Relaxed point defects in Bi7Ta3O18 (P1)

Each is one defect in a periodic cell, named by the atoms that it adds and removes. Nearby atoms may have rearranged, and its site needn't be the most stable one. Unless it was free, the lattice is the bulk crystal's, which may come from another functional.

One interstitial N atom (Bi28NO72Ta12, charge +3), loosely relaxed in r2SCAN:
113
Lattice="-6.6454 -7.6149 0.0366 -6.665 7.6111 0.0318 1.1453 3.7917 -16.2097" pbc="T T T"
Bi -5.515 3.791 -16.158
Bi -8.996 1.843 -15.956
Bi -2.393 1.919 -15.924
Bi -8.958 5.689 -15.947
Bi -2.369 5.668 -15.916
Bi -11.899 3.789 -15.584
O -4.478 -1.685 -15.223
O -7.297 0.006 -15.169
O -4.542 1.568 -15.2
O -4.558 5.979 -15.219
O -7.312 7.542 -15.191
O -4.487 9.243 -15.216
O -7.905 3.804 -15.047
O -1.235 3.808 -15.018
O -4.113 3.778 -13.655
O -9.07 6.013 -13.672
O -2.442 6 -13.653
O -9.066 1.562 -13.643
O -2.436 1.582 -13.633
O -10.72 3.785 -13.63
Ta -4.369 -1.882 -13.072
Bi -7.541 -0.014 -13.104
Ta -11.053 1.82 -13.075
Ta -4.434 1.908 -13.109
Ta -4.441 5.647 -13.138
Bi -7.559 7.59 -13.126
O -6.253 -2.302 -12.963
O -6.327 2.226 -12.963
Bi -7.95 3.777 -12.953
O -6.285 9.861 -13.031
O -4.815 -0.014 -12.899
Bi -1.256 3.787 -12.942
O -6.325 5.333 -12.946
O -4.826 7.576 -12.901
O -3.701 -2.203 -11.362
O -3.818 5.39 -11.359
O -10.449 2.189 -11.326
O -3.859 2.165 -11.317
O -9.471 -0.003 -9.822
O -2.8 0.004 -9.764
O -1.312 2.276 -9.756
Bi -6.23 -3.728 -9.665
O -7.957 -2.282 -9.672
O -7.969 2.308 -9.736
Bi -6.303 3.839 -9.712
O -7.952 5.349 -9.685
Bi -6.697 7.614 -9.58
Bi -6.616 -0.012 -9.481
Ta -9.807 1.893 -9.495
Ta -3.158 1.913 -9.494
Ta -3.181 5.73 -9.54
Ta -3.183 -1.888 -9.436
O -5.184 -1.628 -9.167
O -5.198 6.005 -9.061
O -11.829 1.577 -9.019
O -5.184 1.585 -8.972
O -10.206 3.796 -9.019
O -3.537 3.816 -9.03
O -6.381 -3.854 -7.586
O -6.425 3.76 -7.618
O -9.681 -1.583 -7.489
O -3.01 -1.624 -7.485
O -9.667 1.596 -7.49
O -3.051 1.631 -7.473
O -6.948 7.692 -7.502
O -6.901 0.103 -7.395
Bi -2.122 3.917 -6.772
Bi -12.017 1.849 -6.73
Bi -5.419 1.875 -6.65
Bi -8.74 3.698 -6.709
Bi -5.287 5.688 -6.674
Bi -2.209 -0.004 -6.283
Bi -5.434 -2.078 -6.13
Bi -8.776 0.011 -6.109
O -4.113 3.956 -5.723
O -10.758 3.716 -5.633
O -4.462 -0.045 -5.505
O -0.835 2.341 -5.495
O -7.519 5.295 -5.467
O -7.755 -2.202 -5.352
O -11.08 -0.076 -5.422
O -7.724 2.215 -5.344
O -5.606 -2.281 -3.842
O -7.131 7.616 -3.823
O -7.18 -0.006 -3.699
Ta -0.894 1.956 -3.686
O -2.792 1.549 -3.576
O -5.606 2.221 -3.563
Ta -7.574 5.654 -3.647
O -2.794 -1.562 -3.543
Ta -7.569 1.9 -3.356
Bi -4.028 -3.862 -3.269
Ta -7.599 -1.917 -3.31
Bi -4.412 0.04 -3.329
Bi -4.101 3.811 -3.313
O -5.658 -5.409 -3.167
O -9.452 -1.536 -3.152
Bi -11.175 -0.001 -3.21
O -9.486 1.554 -3.234
O -5.676 5.394 -3.217
O -7.908 -3.85 -2.941
O -7.928 3.84 -2.948
N -1.764 -0.023 -1.531
O -7.083 -1.675 -1.419
O -1.101 1.064 -1.363
O -7.266 1.65 -1.354
O -7.696 6.534 -1.372
O -4.388 -3.701 -0.962
O -4.396 3.744 -0.962
O -4.581 0.003 -0.566
O -11.226 -0.026 -0.528
Bi -6.598 3.676 -0.386
Bi -6.552 -3.737 -0.347

One interstitial N atom (Bi28NO72Ta12, charge +5), loosely relaxed in r2SCAN:
113
Lattice="-6.6454 -7.6149 0.0366 -6.665 7.6111 0.0318 1.1453 3.7917 -16.2097" pbc="T T T"
Bi -2.321 1.944 -16.089
Bi -5.492 3.853 -16.086
Bi -5.529 11.382 -16.125
Bi -9.077 1.806 -16.008
Bi -8.974 5.574 -15.984
O -4.366 -1.616 -15.289
O -7.255 0.085 -15.292
O -7.553 7.797 -15.326
O -4.442 1.633 -15.238
O -1.205 3.755 -15.225
O -4.511 9.139 -15.175
O -7.964 3.713 -15.098
O -5.169 5.99 -14.961
O -2.492 6.087 -13.848
O -9.068 1.527 -13.66
O -2.427 1.77 -13.695
O -8.984 5.957 -13.669
O -10.622 3.749 -13.557
O -4.263 3.866 -13.589
Ta -4.23 5.78 -13.255
O -6.247 -2.266 -13.208
Ta -4.346 -1.916 -13.219
Bi -7.408 -0.031 -13.228
Ta -4.471 1.929 -13.164
Bi -7.704 7.776 -13.236
Ta -11.129 1.822 -13.117
Bi -1.26 3.842 -13.128
O -4.774 -0.009 -13.02
O -6.381 2.131 -13.012
Bi -8.244 3.499 -13.005
O -6.322 9.912 -13.015
O -4.916 7.587 -12.801
O -6.333 5.111 -12.102
O -3.838 -2.11 -11.394
O -3.867 2.146 -11.363
O -3.684 5.495 -11.374
O -10.364 2.115 -11.34
N -7.064 5.821 -11.347
O -7.843 5.135 -10.611
O -2.664 -0.013 -9.968
O -1.253 2.329 -9.8
O -9.436 -0.008 -9.689
O -7.822 2.111 -9.706
Bi -6.318 -3.741 -9.582
Bi -5.965 3.472 -9.645
O -7.963 -2.273 -9.509
Ta -3.315 -1.829 -9.506
Ta -3.089 1.823 -9.535
Ta -9.72 1.921 -9.514
Ta -3.22 5.714 -9.536
Bi -6.546 7.806 -9.48
Bi -6.725 -0.018 -9.434
O -3.612 3.767 -9.108
O -9.913 3.867 -9.14
O -5.138 1.529 -9.045
O -11.759 1.742 -8.983
O -5.205 6.039 -9.046
O -5.057 -1.548 -8.923
O -9.061 6.032 -7.765
O -2.905 1.553 -7.603
O -6.426 3.717 -7.581
O -6.367 -3.842 -7.476
O -9.701 1.624 -7.469
O -9.774 -1.63 -7.407
O -6.719 7.874 -7.368
O -6.914 0.002 -7.348
Bi -2.135 3.77 -6.665
Bi -11.841 1.865 -6.631
Bi -8.572 3.907 -6.619
Bi -5.282 5.721 -6.649
Bi -5.489 1.934 -6.323
Bi -2.074 0.003 -6.249
Bi -5.607 -1.988 -6.106
Bi -8.807 -0.027 -6.147
O -4.197 3.862 -5.733
O -3.986 -3.689 -5.475
O -11.098 -0.055 -5.449
O -4.32 -0.083 -5.434
O -7.578 2.275 -5.359
O -7.788 -2.225 -5.308
O -7.728 5.388 -5.235
O -1.589 2.258 -5.109
O -5.666 -2.296 -3.798
O -7.235 0.017 -3.766
O -0.663 0.031 -3.694
O -5.531 2.107 -3.729
O -5.731 -5.289 -3.554
Bi -4.153 -3.808 -3.365
O -5.587 5.538 -3.445
Ta -7.559 1.924 -3.326
Ta -0.99 1.929 -3.305
O -9.539 1.992 -3.347
Bi -4.139 3.84 -3.331
Ta -7.605 5.702 -3.268
Ta -7.669 -1.885 -3.226
Bi -11.238 -0.039 -3.233
Bi -4.571 0.024 -3.237
O -2.935 -1.986 -3.142
O -9.519 -1.462 -3.127
O -7.982 -3.767 -2.769
O -7.527 3.802 -2.834
O -2.925 1.518 -2.713
O -7.078 -1.544 -1.446
O -7.294 1.55 -1.427
O -4.328 -3.84 -1.303
O -7.436 6.098 -1.334
O -7.383 -5.995 -1.244
O -4.488 3.649 -1.041
O -11.227 -0.065 -0.705
O -4.594 0.201 -0.69
Bi -6.554 -3.767 -0.353
Bi -3.122 1.852 -0.412
Bi -6.71 3.748 -0.333

One interstitial N atom (Bi28NO72Ta12, charge -2, atomic moments summing to 0.7 μB), loosely relaxed in r2SCAN:
113
Lattice="-6.6454 -7.6149 0.0366 -6.665 7.6111 0.0318 1.1453 3.7917 -16.2097" pbc="T T T"
Bi -5.457 3.799 -16.168
Bi -2.237 1.919 -16.043
Bi -2.352 5.721 -15.953
Bi -9.098 1.965 -15.927
Bi -9.057 5.703 -15.911
O -4.492 -1.554 -15.168
O -7.368 -0.009 -15.161
O -4.508 5.971 -15.208
O -4.515 9.205 -15.18
O -4.693 1.585 -15.117
O -7.312 7.771 -15.134
O -7.921 3.818 -15.021
O -1.224 3.754 -15.021
O -2.421 5.985 -13.678
O -9.08 1.627 -13.626
O -4.111 3.782 -13.61
O -9.073 6.011 -13.629
O -2.478 1.578 -13.474
O -10.753 3.799 -13.544
Ta -4.479 1.884 -13.159
Ta -4.454 -1.921 -13.135
Bi -7.575 0.033 -13.098
Ta -11.127 1.911 -13.105
Ta -4.442 5.686 -13.119
Bi -7.616 7.642 -13.082
O -6.319 -2.294 -12.888
O -4.906 -0.017 -12.859
O -6.381 2.245 -12.878
Bi -7.981 3.802 -12.922
Bi -1.349 3.799 -12.943
O -6.312 5.316 -12.909
O -4.831 7.6 -12.921
O -6.35 9.862 -12.908
O -3.732 -2.129 -11.371
O -3.741 5.443 -11.383
O -10.49 2.129 -11.31
O -3.933 2.166 -11.282
O -9.474 0.011 -9.793
O -2.83 0.018 -9.78
Bi -6.26 -3.726 -9.653
O -7.978 -2.277 -9.665
O -8.011 2.327 -9.676
O -1.368 2.337 -9.72
Bi -6.269 3.893 -9.638
O -7.994 5.346 -9.619
Ta -3.229 -1.873 -9.463
Bi -6.686 -0.013 -9.506
Ta -9.846 1.905 -9.469
Ta -3.21 1.921 -9.517
Ta -3.225 5.742 -9.455
Bi -6.705 7.605 -9.481
O -5.236 -1.611 -9.16
O -5.235 6.018 -9.197
O -10.289 3.815 -9.072
O -3.639 3.831 -9.065
O -11.878 1.579 -8.967
O -5.228 1.569 -8.971
O -6.368 -3.846 -7.565
O -9.674 -1.551 -7.495
O -3.076 -1.583 -7.489
O -9.74 1.585 -7.473
O -3.11 1.626 -7.474
O -6.391 3.768 -7.55
O -6.93 0.064 -7.427
O -6.937 7.672 -7.398
Bi -5.293 1.833 -6.672
Bi -8.67 3.804 -6.654
Bi -2.034 3.775 -6.716
Bi -12.032 1.848 -6.615
Bi -5.424 -2.049 -6.182
Bi -8.799 0.002 -6.161
Bi -5.447 5.596 -6.195
Bi -2.149 -0.123 -6.114
O -10.756 3.772 -5.683
O -4.031 3.791 -5.676
O -4.475 -0.02 -5.498
O -7.747 -2.224 -5.363
O -11.066 -0.026 -5.403
O -0.986 2.313 -5.402
O -7.684 5.419 -5.437
O -7.824 2.276 -5.3
O -5.592 5.333 -3.984
O -5.584 -2.254 -3.869
O -2.793 -1.458 -3.777
O -7.169 0.017 -3.801
O -7.104 7.639 -3.8
O -5.537 -5.381 -3.587
O -5.577 2.208 -3.613
O -2.795 1.559 -3.403
Ta -0.868 1.932 -3.436
Bi -4.079 3.769 -3.359
Bi -4.011 -3.84 -3.339
Ta -7.577 -1.878 -3.336
Bi -4.412 0.025 -3.301
Ta -7.553 1.906 -3.349
O -9.441 -1.51 -3.187
Bi -11.148 0.023 -3.202
Ta -7.576 5.777 -3.224
O -9.47 1.557 -3.146
O -7.846 -3.785 -2.931
O -7.809 3.839 -2.94
O -6.237 5.944 -1.675
O -7.248 -6.018 -1.458
O -7.053 -1.562 -1.485
N -1.818 -1.366 -1.444
O -7.207 1.594 -1.406
O -4.458 -3.73 -1.079
O -4.411 3.711 -0.961
O -4.538 0.023 -0.64
O -11.182 0.113 -0.518
Bi -6.578 3.787 -0.382
Bi -6.598 -3.782 -0.322
Bi -0.167 -0.116 -0.213

One interstitial N atom (Bi28NO72Ta12, atomic moments summing to 0.7 μB), loosely relaxed in r2SCAN:
113
Lattice="-6.6454 -7.6149 0.0366 -6.665 7.6111 0.0318 1.1453 3.7917 -16.2097" pbc="T T T"
Bi -5.514 3.801 -16.155
Bi 1.133 3.795 -16.178
Bi -9.083 1.882 -15.886
Bi -2.426 1.881 -15.946
Bi -9.046 5.68 -15.894
Bi -2.382 5.69 -15.929
O -4.534 -1.652 -15.191
O -4.51 1.595 -15.187
O -4.518 5.95 -15.209
O -7.383 7.575 -15.172
O -4.527 9.2 -15.216
O -7.372 0.019 -15.129
O -7.949 3.816 -15.057
O -1.323 3.837 -15.057
O -9.109 6.011 -13.651
O -2.432 6.009 -13.661
O -2.456 1.585 -13.648
O -4.095 3.788 -13.571
O -9.134 1.614 -13.548
O -10.784 3.788 -13.544
Ta -4.444 -1.924 -13.104
Bi -7.593 0.036 -13.067
Ta -11.179 1.899 -13.1
Ta -4.465 1.892 -13.136
Ta -4.443 5.692 -13.11
Bi -7.59 7.623 -13.11
O -6.43 9.845 -13.123
O -6.35 2.252 -13.004
Bi -1.341 3.818 -12.964
O -4.909 7.588 -12.966
O -6.323 -2.29 -12.883
O -4.883 -0.015 -12.907
Bi -7.977 3.816 -12.934
O -6.317 5.328 -12.914
O -3.725 -2.128 -11.354
O -10.866 2.083 -11.255
O -3.837 2.104 -11.323
O -3.759 5.485 -11.349
O -8.328 2.321 -10.679
O -9.462 0.015 -9.766
O -2.751 0 -9.786
O -1.309 2.325 -9.696
Bi -6.217 -3.733 -9.61
O -7.929 -2.277 -9.636
Bi -6.066 3.951 -9.586
O -7.916 5.336 -9.618
Ta -3.135 -1.892 -9.451
Bi -6.555 -0.052 -9.453
Ta -9.965 1.869 -9.483
Ta -3.141 1.891 -9.503
Bi -6.681 7.581 -9.476
N -7.891 2.308 -9.382
Ta -3.15 5.749 -9.441
O -5.164 -1.644 -9.103
O -10.22 3.792 -9.085
O -3.606 3.814 -9.104
O -5.189 6.007 -9.11
O -5.126 1.548 -8.948
O -11.858 1.553 -8.867
O -6.31 -3.853 -7.51
O -9.648 -1.569 -7.474
O -3.011 -1.588 -7.5
O -3.025 1.602 -7.474
O -6.256 3.787 -7.492
O -6.841 0.035 -7.382
O -9.763 1.594 -7.407
O -6.9 7.646 -7.4
Bi -8.637 3.763 -6.665
Bi -1.977 3.786 -6.674
Bi -5.259 1.853 -6.616
Bi -11.926 1.838 -6.548
Bi -5.358 -2.033 -6.173
Bi -8.745 -0.011 -6.15
Bi -2.09 -0.035 -6.18
Bi -5.388 5.57 -6.142
O -10.667 3.782 -5.658
O -4.022 3.793 -5.681
O -4.352 -0.05 -5.42
O -10.994 -0.046 -5.37
O -7.713 5.356 -5.352
O -7.709 -2.245 -5.34
O -7.727 2.263 -5.313
O -1.129 2.277 -5.305
O -5.541 -2.282 -3.857
O -7.121 -0.01 -3.792
O -5.551 5.337 -3.84
O -7.14 7.604 -3.792
O -5.535 -5.423 -3.605
O -5.534 2.189 -3.61
Ta -7.509 1.877 -3.353
Ta -0.864 1.878 -3.371
Bi -4.021 -3.858 -3.293
Ta -7.539 -1.907 -3.313
Bi -4.015 3.747 -3.288
Ta -7.557 5.705 -3.317
O -9.4 -1.53 -3.178
O -2.754 -1.536 -3.231
Bi -11.085 0.032 -3.188
Bi -4.442 0.033 -3.227
O -9.428 1.515 -3.196
O -2.782 1.514 -3.17
O -7.786 -3.813 -2.86
O -7.8 3.797 -2.882
O -7.025 -1.575 -1.469
O -7.068 6.035 -1.467
O -7.172 -6.044 -1.387
O -7.185 1.557 -1.412
O -4.492 -3.751 -1.035
O -4.486 3.851 -1.049
O -4.565 0.005 -0.586
O -11.239 -0.008 -0.536
Bi -6.64 -3.836 -0.352
Bi -6.631 3.78 -0.363

One interstitial N atom (Bi28NO72Ta12, charge +2, atomic moments summing to 0.8 μB), loosely relaxed in r2SCAN:
113
Lattice="-6.6454 -7.6149 0.0366 -6.665 7.6111 0.0318 1.1453 3.7917 -16.2097" pbc="T T T"
Bi -5.519 3.794 -16.136
Bi -9.017 1.843 -15.961
Bi -2.361 1.941 -15.94
Bi -2.334 5.648 -15.934
Bi -8.978 5.69 -15.949
Bi -11.983 3.791 -15.754
O -4.502 -1.692 -15.241
O -7.296 0.004 -15.171
O -4.531 1.579 -15.201
O -4.551 5.969 -15.223
O -7.31 7.542 -15.193
O -4.513 9.251 -15.239
O -7.942 3.805 -15.046
O -1.212 3.812 -14.987
O -9.083 1.565 -13.655
O -9.085 6.012 -13.685
O -2.442 6.005 -13.661
O -2.433 1.585 -13.637
O -10.768 3.784 -13.634
O -4.108 3.78 -13.63
Ta -4.39 -1.909 -13.089
Bi -7.549 -0.01 -13.109
Ta -11.075 1.853 -13.093
Ta -4.434 1.896 -13.12
Ta -4.44 5.664 -13.144
Bi -7.565 7.587 -13.13
O -6.329 2.234 -12.973
Bi -7.953 3.779 -12.951
O -6.327 5.328 -12.954
O -6.314 9.847 -12.987
O -6.278 -2.287 -12.914
O -4.83 -0.021 -12.929
Bi -1.268 3.788 -12.915
O -4.845 7.586 -12.939
O -3.699 -2.184 -11.374
O -3.82 5.427 -11.356
O -3.856 2.135 -11.317
O -10.457 2.162 -11.332
O -9.462 -0.003 -9.8
O -2.789 0.003 -9.758
O -7.969 2.311 -9.757
Bi -6.226 -3.732 -9.653
O -7.954 -2.284 -9.682
O -1.311 2.277 -9.746
Bi -6.302 3.844 -9.705
O -7.949 5.348 -9.693
Bi -6.687 7.62 -9.555
Bi -6.617 -0.015 -9.48
Ta -9.805 1.896 -9.488
Ta -3.158 1.91 -9.489
Ta -3.177 5.727 -9.523
Ta -3.181 -1.888 -9.435
O -5.18 -1.625 -9.173
O -5.198 6.005 -9.051
O -11.828 1.582 -9.009
O -5.182 1.58 -8.969
O -10.211 3.799 -9.037
O -3.543 3.812 -9.045
O -6.392 -3.85 -7.577
O -6.434 3.753 -7.616
O -9.661 -1.593 -7.485
O -2.998 -1.622 -7.485
O -9.647 1.604 -7.493
O -3.054 1.622 -7.464
O -6.948 7.694 -7.482
O -6.892 0.097 -7.395
Bi -12.026 1.858 -6.697
Bi -8.704 3.724 -6.664
Bi -2.09 3.887 -6.725
Bi -5.402 1.86 -6.643
Bi -5.301 5.681 -6.642
Bi -2.194 -0.012 -6.252
Bi -5.429 -2.079 -6.096
Bi -8.78 0.011 -6.117
O -4.118 3.951 -5.707
O -10.763 3.704 -5.622
O -4.476 -0.043 -5.494
O -11.069 -0.072 -5.437
O -0.805 2.347 -5.45
O -7.483 5.295 -5.432
O -7.752 -2.206 -5.34
O -7.713 2.217 -5.33
O -7.11 7.616 -3.891
O -5.607 -2.284 -3.827
O -7.186 -0.007 -3.697
O -2.803 1.564 -3.667
O -2.805 -1.575 -3.645
Ta -0.878 1.925 -3.607
Ta -7.559 5.677 -3.569
O -5.604 2.228 -3.531
Bi -4.006 -3.867 -3.267
Ta -7.591 -1.918 -3.291
Bi -4.348 0.033 -3.31
Ta -7.553 1.893 -3.34
Bi -4.083 3.804 -3.311
O -5.63 -5.405 -3.159
Bi -11.16 0 -3.207
O -9.483 1.559 -3.229
O -5.651 5.383 -3.214
O -9.448 -1.537 -3.146
O -7.898 -3.846 -2.921
O -7.927 3.837 -2.935
N -1.869 -0.015 -1.574
O -1.087 1.123 -1.48
O -7.713 6.483 -1.473
O -7.088 -1.659 -1.408
O -7.279 1.636 -1.342
O -4.378 -3.68 -0.96
O -4.387 3.732 -0.954
O -11.227 -0.026 -0.585
O -4.597 0.004 -0.539
Bi -6.596 3.68 -0.379
Bi -6.549 -3.738 -0.343

One interstitial N atom (Bi28NO72Ta12, charge +4, atomic moments summing to 0.9 μB), loosely relaxed in r2SCAN:
113
Lattice="-6.6454 -7.6149 0.0366 -6.665 7.6111 0.0318 1.1453 3.7917 -16.2097" pbc="T T T"
Bi -5.504 3.788 -16.156
Bi -8.982 1.835 -15.991
Bi -8.908 5.668 -15.977
Bi -2.35 1.939 -15.942
Bi -2.353 5.671 -15.936
Bi -11.867 3.803 -15.583
O -4.426 -1.665 -15.247
O -7.265 0.007 -15.217
O -4.487 1.539 -15.226
O -4.535 5.969 -15.24
O -7.292 7.547 -15.212
O -4.464 9.25 -15.242
O -7.884 3.824 -15.078
O -1.232 3.797 -15.046
O -9.039 1.558 -13.663
O -4.081 3.777 -13.673
O -9.029 6.002 -13.679
O -2.414 6.003 -13.674
O -2.4 1.595 -13.643
O -10.668 3.786 -13.643
Ta -4.41 5.647 -13.151
Ta -4.33 -1.875 -13.09
Bi -7.507 -0.009 -13.149
Ta -11.019 1.82 -13.09
Ta -4.403 1.905 -13.135
Bi -7.529 7.589 -13.148
O -6.25 9.87 -13.071
O -6.214 -2.307 -13.021
O -6.298 2.223 -13.022
Bi -7.923 3.782 -12.977
Bi -1.217 3.785 -12.963
O -6.295 5.334 -12.967
O -4.786 -0.013 -12.916
O -4.8 7.576 -12.934
O -3.689 -2.191 -11.366
O -3.8 5.398 -11.364
O -10.445 2.17 -11.327
O -3.849 2.158 -11.329
O -9.469 -0.008 -9.802
O -2.792 0.004 -9.748
O -7.974 2.303 -9.709
O -1.315 2.28 -9.735
Bi -6.313 3.841 -9.703
O -7.953 5.351 -9.658
Bi -6.223 -3.729 -9.643
O -7.959 -2.283 -9.62
Bi -6.709 7.603 -9.577
Bi -6.633 -0.028 -9.476
Ta -9.811 1.893 -9.491
Ta -3.16 1.915 -9.515
Ta -3.189 5.725 -9.54
Ta -3.192 -1.891 -9.44
O -5.189 -1.63 -9.167
O -5.207 5.999 -9.055
O -11.84 1.566 -9.009
O -5.188 1.575 -8.977
O -10.222 3.794 -9.033
O -3.556 3.811 -9.035
O -6.341 -3.859 -7.56
O -6.425 3.749 -7.602
O -9.713 -1.587 -7.475
O -3.033 -1.636 -7.478
O -9.692 1.601 -7.479
O -3.08 1.631 -7.465
O -6.946 7.717 -7.494
O -6.892 0.074 -7.389
Bi -2.116 3.918 -6.781
Bi -12.045 1.809 -6.748
Bi -5.36 1.859 -6.697
Bi -8.723 3.703 -6.699
Bi -5.26 5.67 -6.669
Bi -2.219 -0.016 -6.292
Bi -5.438 -2.061 -6.126
Bi -8.783 0.021 -6.116
O -4.101 3.935 -5.744
O -4.459 -0.062 -5.482
O -0.904 2.329 -5.488
O -10.705 3.771 -5.535
O -11.073 -0.085 -5.406
O -7.579 5.282 -5.434
O -7.779 -2.206 -5.325
O -7.82 2.227 -5.283
O -0.543 -0.004 -3.853
O -5.627 -2.283 -3.822
O -7.281 0.009 -3.675
Ta -0.946 1.959 -3.68
Ta -7.602 5.647 -3.619
O -2.84 1.551 -3.524
O -5.663 2.238 -3.493
O -2.866 -1.644 -3.438
Bi -4.063 -3.865 -3.285
Ta -7.649 -1.917 -3.297
Bi -4.429 0.007 -3.293
Ta -7.583 1.92 -3.332
Bi -4.113 3.813 -3.294
O -5.685 -5.403 -3.213
Bi -11.205 0.018 -3.195
O -5.714 5.4 -3.203
O -9.501 -1.544 -3.093
O -9.594 1.673 -3.131
O -7.947 -3.852 -2.931
O -7.966 3.848 -2.9
N -1.737 -0.002 -1.524
O -7.102 -1.681 -1.417
O -1.058 1.079 -1.374
O -7.33 1.635 -1.317
O -7.689 6.549 -1.344
O -4.356 -3.657 -1.114
O -4.372 3.754 -0.984
O -11.206 -0.023 -0.559
O -4.564 0.001 -0.597
Bi -6.543 -3.736 -0.356
Bi -6.596 3.674 -0.381
